Relaxed crystal structures

RbMnO2 (C2/c), relaxed in r2SCAN+U:
{"group": "C2/c", "cell": {"a": 6.61, "b": 9.353, "c": 5.58, "beta": 91.25}, "sites": [["Rb", "4e", 0, 0.36, 0.25], ["Mn", "4e", 0, 0.9968, 0.25], ["O", "8f", 0.1905, 0.0097, 0.0055]]}

Ba2MnRhO6 (P-3m1), relaxed in r2SCAN+U:
{"group": "P-3m1", "cell": {"a": 5.723, "c": 4.972}, "sites": [["Ba", "2d", "1/3", "2/3", 0.7607], ["Mn", "1a", 0, 0, 0], ["Rh", "1b", 0, 0, 0.5], ["O", "6i", 0.1521, 0.3042, 0.2361]]}

Cs2MnO3 (Cmcm), relaxed in r2SCAN+U:
{"group": "Cmcm", "cell": {"a": 12.792, "b": 6.955, "c": 6.077}, "sites": [["Cs", "8g", 0.1526, 0.2896, 0.25], ["Mn", "4c", 0, 0.8432, 0.25], ["O", "4a", 0, 0, 0], ["O", "8g", 0.113, 0.7096, 0.25]]}

KBaMnO3 (P21/m), relaxed in r2SCAN+U:
{"group": "P2_1/m", "cell": {"a": 5.786, "b": 5.812, "c": 7.02, "beta": 113.65}, "sites": [["K", "2e", 0.3959, 0.25, 0.3109], ["Ba", "2e", 0.0893, 0.25, 0.6993], ["Mn", "2e", 0.7925, 0.25, 0.0112], ["O", "2a", 0, 0, 0], ["O", "2e", 0.5508, 0.25, 0.7423], ["O", "2e", 0.8646, 0.25, 0.2974]]}

BaSrMn2O6 (P-6m2), relaxed in r2SCAN+U:
{"group": "P-6m2", "cell": {"a": 5.596, "c": 4.82}, "sites": [["Ba", "1c", "1/3", "2/3", 0], ["Sr", "1f", "2/3", "1/3", 0.5], ["Mn", "2g", 0, 0, 0.2497], ["O", "3j", 0.8484, 0.1516, 0], ["O", "3k", 0.1511, 0.8489, 0.5]]}

Ba2MnTcO6 (P-3m1), relaxed in r2SCAN+U:
{"group": "P-3m1", "cell": {"a": 5.767, "c": 4.997}, "sites": [["Ba", "2d", "1/3", "2/3", 0.7814], ["Mn", "1a", 0, 0, 0], ["Tc", "1b", 0, 0, 0.5], ["O", "6i", 0.1515, 0.303, 0.2366]]}

K2MnO3 (Cmcm), relaxed in r2SCAN+U:
{"group": "Cmcm", "cell": {"a": 9.87, "b": 6.849, "c": 5.38}, "sites": [["K", "8g", 0.1622, 0.6453, 0.25], ["Mn", "4c", 0, 0.0672, 0.25], ["O", "8e", 0.126, 0, 0], ["O", "4c", 0, 0.3227, 0.25]]}
